Relaxed structures: In0.3125Ga0.6875As0.8125Sb0.1875/Al0.5Ga0.5As0.375Sb0.625 on InP(001)

Each layer is strained to the substrate's lattice, and an alloy is one quasirandom cell.

A superlattice of the two layers (Al14As27Ga25In9Sb21), relaxed in r2SCAN:
96
Lattice="8.3226 0 0 0 8.3226 0 0 0 35.6645" pbc="T T T"
In 8.312 8.231 0.828
In 4.134 4.186 0.897
In 0.023 4.266 0.881
Ga 4.162 8.268 0.852
As 6.152 8.177 2.298
As 2.154 8.274 2.328
As 6.248 4.305 2.398
As 2.068 4.195 2.476
Ga 2.019 2.043 3.682
In 6.317 2.057 3.701
Ga 2.103 6.267 3.829
Ga 6.217 6.262 3.845
As 0.114 2.06 5.195
As 0.005 6.263 5.177
Sb 4.063 2.077 5.25
As 4.157 6.251 5.254
Ga 0.042 4.16 6.541
Ga 0.038 0.002 6.551
Ga 4.133 4.243 6.682
Ga 4.134 8.247 6.69
As 6.291 0.073 7.906
As 6.283 4.086 7.919
As 2.048 4.184 8.024
As 2.036 8.301 8.008
Ga 6.317 2.066 9.346
Ga 2.013 2.068 9.37
Ga 1.996 6.254 9.373
In 6.315 6.252 9.395
As 0.001 2.075 10.774
Sb 4.168 1.995 10.887
As 0.112 6.249 10.857
Sb 4.045 6.318 10.959
In 0.047 0.004 12.396
In 0.051 4.16 12.367
Ga 4.107 0.006 12.591
In 4.121 4.14 12.602
As 6.198 8.216 13.88
As 6.316 4.268 13.958
As 2.111 0.019 14.051
As 2.009 4.148 14.103
In 6.334 2.063 15.33
Ga 1.993 2.086 15.437
Ga 2.063 6.239 15.432
Ga 6.26 6.255 15.374
As 4.189 6.213 16.768
As 8.298 6.253 16.805
As 0.063 2.088 16.93
Sb 4.108 2.098 16.928
Al 8.262 4.204 18.236
Al 4.179 8.164 18.242
Al 8.318 8.299 18.192
Ga 4.222 4.296 18.327
As 6.266 4.203 19.71
Sb 2.071 4.234 19.819
Sb 2.077 8.267 19.773
Sb 6.258 8.301 19.814
Al 6.221 2.238 21.201
Al 2.113 2.062 21.297
Al 6.268 6.101 21.269
Ga 2.06 6.28 21.424
Sb 8.302 2.096 22.798
Sb 4.191 2.105 22.885
Sb 4.192 6.223 22.899
Sb 8.29 6.222 22.934
Al 8.191 0.047 24.431
Ga 0.096 4.11 24.434
Ga 4.282 0.002 24.454
Ga 4.054 4.164 24.484
Sb 2.069 0.015 25.893
As 6.259 0.033 25.931
As 2.05 4.134 25.911
Sb 6.259 4.142 25.891
Ga 1.979 6.134 27.333
Ga 6.329 6.318 27.313
Al 6.248 2.005 27.408
Ga 2.072 2.173 27.403
As 4.171 2.117 28.749
As 8.31 2.104 28.78
Sb 4.166 6.225 28.776
As 8.302 6.215 28.785
Al 0.014 0.004 30.088
Al 4.129 0.134 30.163
Al 8.216 4.149 30.202
Ga 4.266 4.062 30.252
Sb 2.054 0.048 31.721
Sb 6.25 0.025 31.676
Sb 2.091 4.12 31.705
As 6.244 4.117 31.714
Al 6.197 6.141 33.122
Al 6.243 2.161 33.224
Ga 2.134 6.244 33.199
Al 2.073 2.083 33.361
Sb 8.319 6.22 34.633
Sb 4.171 6.291 34.799
Sb 4.196 2.003 34.893
Sb 8.279 2.113 34.858
